Relaxed crystal structures

Ge5Si3O16 (Cmmm), relaxed in r2SCAN:
{"group": "Cmmm", "cell": {"a": 6.127, "b": 6.111, "c": 11.175}, "sites": [["Si", "2a", 0, 0, 0], ["Si", "4l", 0, 0.5, 0.3778], ["Ge", "4l", 0, 0.5, 0.1256], ["Ge", "4k", 0, 0, 0.2506], ["Ge", "2d", 0, 0, 0.5], ["O", "4g", 0.2971, 0, 0], ["O", "8n", 0, 0.19, 0.1201], ["O", "8o", 0.3101, 0, 0.2568], ["O", "8n", 0, 0.2026, 0.3758], ["O", "4h", 0.3143, 0, 0.5]]}

Ge5Si3O16 (Cmmm), relaxed in HSEsol:
{"group": "Cmmm", "cell": {"a": 6.076, "b": 6.061, "c": 11.101}, "sites": [["Si", "2a", 0, 0, 0], ["Si", "4l", 0, 0.5, 0.3778], ["Ge", "4l", 0, 0.5, 0.1256], ["Ge", "4k", 0, 0, 0.2506], ["Ge", "2d", 0, 0, 0.5], ["O", "4g", 0.2971, 0, 0], ["O", "8n", 0, 0.1903, 0.1202], ["O", "8o", 0.3098, 0, 0.2566], ["O", "8n", 0, 0.2026, 0.3758], ["O", "4h", 0.3138, 0, 0.5]]}

BeGeO3 (Cmcm), relaxed in r2SCAN:
{"group": "Cmcm", "cell": {"a": 2.879, "b": 8.776, "c": 6.984}, "sites": [["Ge", "4a", 0, 0, 0], ["Be", "4c", 0, 0.269, 0.25], ["O", "4c", 0, 0.095, 0.25], ["O", "8f", 0, 0.3709, 0.0686]]}

GeSiO4 (P2/c), relaxed in r2SCAN:
{"group": "P2/c", "cell": {"a": 4.198, "b": 5.18, "c": 4.619, "beta": 91.25}, "sites": [["Si", "2e", 0, 0.1489, 0.25], ["Ge", "2f", 0.5, 0.6622, 0.25], ["O", "4g", 0.2224, 0.1086, 0.9292], ["O", "4g", 0.2595, 0.377, 0.4103]]}

Ge5Si3O16 (P3121), relaxed in r2SCAN:
{"group": "P3_121", "cell": {"a": 9.928, "c": 11.12}, "sites": [["Ge", "3a", 0.2312, 0, "1/3"], ["Ge", "3a", 0.7238, 0, "1/3"], ["Ge", "6c", 0.2294, 0.5015, 0.3367], ["Ge", "3b", 0.2297, 0, "5/6"], ["Si", "3b", 0.7303, 0, "5/6"], ["Si", "6c", 0.2274, 0.5012, 0.8357], ["O", "6c", 0.2031, 0.1477, 0.3884], ["O", "6c", 0.7042, 0.1546, 0.384], ["O", "6c", 0.2054, 0.6514, 0.3909], ["O", "6c", 0.6931, 0.645, 0.3776], ["O", "6c", 0.2016, 0.1524, 0.8763], ["O", "6c", 0.7024, 0.1391, 0.879], ["O", "6c", 0.2029, 0.6428, 0.8819], ["O", "6c", 0.7002, 0.6378, 0.8804]]}

Ge5Si3O16 (C2), relaxed in r2SCAN:
{"group": "C2", "cell": {"a": 7.041, "b": 7.043, "c": 13.963, "beta": 89.99}, "sites": [["Si", "2a", 0, 0.319, 0], ["Ge", "4c", 0.6844, 0.5028, 0.1243], ["Si", "4c", -0.0001, 0.6864, 0.2487], ["Ge", "4c", 0.3209, 0.5077, 0.3719], ["Ge", "2b", 0, 0.3287, 0.5], ["O", "4c", 0.0387, 0.1928, 0.0951], ["O", "4c", 0.8178, 0.4522, 0.023], ["O", "4c", 0.818, 0.5531, 0.2255], ["O", "4c", 0.039, 0.8126, 0.1536], ["O", "4c", 0.9609, 0.8126, 0.3438], ["O", "4c", 0.1814, 0.5525, 0.272], ["O", "4c", 0.1975, 0.4726, 0.4788], ["O", "4c", 0.9709, 0.1996, 0.3945]]}
